Relaxed surfaces of HoAl2Si2 (P-3m1)

Miller indices refer to the conventional cell with roughly a = 4.2 Å, c = 6.5 Å. A slab's termination, or an adsorbate's site, needn't be the most stable one. Unless it was free, the lattice is the bulk crystal's, which may come from another functional.

A (0001) slab (4 Al, 2 Ho and 4 Si atoms), relaxed in RPBE:
10
Lattice="4.2344 0 0 -2.1172 3.6671 0 0 0 26.5744" pbc="T T F"
Al 2.117 1.222 7.767
Si 0 2.445 8.078
Ho 0 0 10.005
Si 2.117 1.222 11.694
Al 0 2.445 12.325
Al 2.117 1.222 14.249
Si 0 2.445 14.881
Ho 0 0 16.569
Si 2.117 1.222 18.496
Al 0 2.445 18.808

A (0001) slab with CH3 added as an adsorbate (12 Al, 1 C, 3 H, 6 Ho and 12 Si atoms), relaxed in RPBE with the first 15 atoms held:
34
Lattice="0 7.3343 0 -6.3517 3.6671 0 0 0 26.5744" pbc="T T F"
Al -2.117 1.222 6.517
Al -4.234 4.89 6.517
Al 0 4.89 6.517
Si -4.234 2.445 6.828
Si 0 2.445 6.828
Si -2.117 6.112 6.828
Ho 0 0 8.755
Ho -2.117 3.667 8.755
Ho -4.234 7.334 8.755
Si -2.117 1.222 10.444
Si -4.234 4.89 10.444
Si 0 4.89 10.444
Al -4.234 2.445 11.075
Al 0 2.445 11.075
Al -2.117 6.112 11.075
Al -2.118 1.222 12.993
Al -4.234 4.889 12.993
Al 0 4.891 12.993
Si -4.234 2.445 13.63
Si 0 2.445 13.623
Si -2.117 6.112 13.63
Ho 0 0.021 15.354
Ho -2.1 3.657 15.354
Ho -4.252 7.324 15.354
Si -2.115 1.224 17.136
Si -4.237 4.891 17.136
Si 0 4.887 17.135
Al -4.234 2.445 17.535
Al -2.117 6.112 17.535
Al 0 2.445 18.005
C 0 2.447 20.002
H 0 1.417 20.387
H -0.893 2.963 20.385
H -5.459 6.63 20.385

A (0001) slab (12 Al, 6 Ho and 12 Si atoms), relaxed in RPBE with the first 15 atoms held:
30
Lattice="0 7.3343 0 -6.3517 3.6671 0 0 0 26.5744" pbc="T T F"
Al -2.117 1.222 6.517
Al -4.234 4.89 6.517
Al 0 4.89 6.517
Si -4.234 2.445 6.828
Si 0 2.445 6.828
Si -2.117 6.112 6.828
Ho 0 0 8.755
Ho -2.117 3.667 8.755
Ho -4.234 7.334 8.755
Si -2.117 1.222 10.444
Si -4.234 4.89 10.444
Si 0 4.89 10.444
Al -4.234 2.445 11.075
Al 0 2.445 11.075
Al -2.117 6.112 11.075
Al -2.117 1.222 12.999
Al -4.234 4.889 12.999
Al 0 4.89 12.999
Si -4.234 2.445 13.632
Si 0 2.445 13.632
Si -2.117 6.112 13.632
Ho 0 0 15.316
Ho -2.117 3.667 15.316
Ho -4.235 7.334 15.316
Si -2.117 1.223 17.242
Si -4.235 4.89 17.242
Si 0 4.889 17.242
Al -4.234 2.445 17.546
Al -2.117 6.112 17.546
Al 0 2.445 17.552
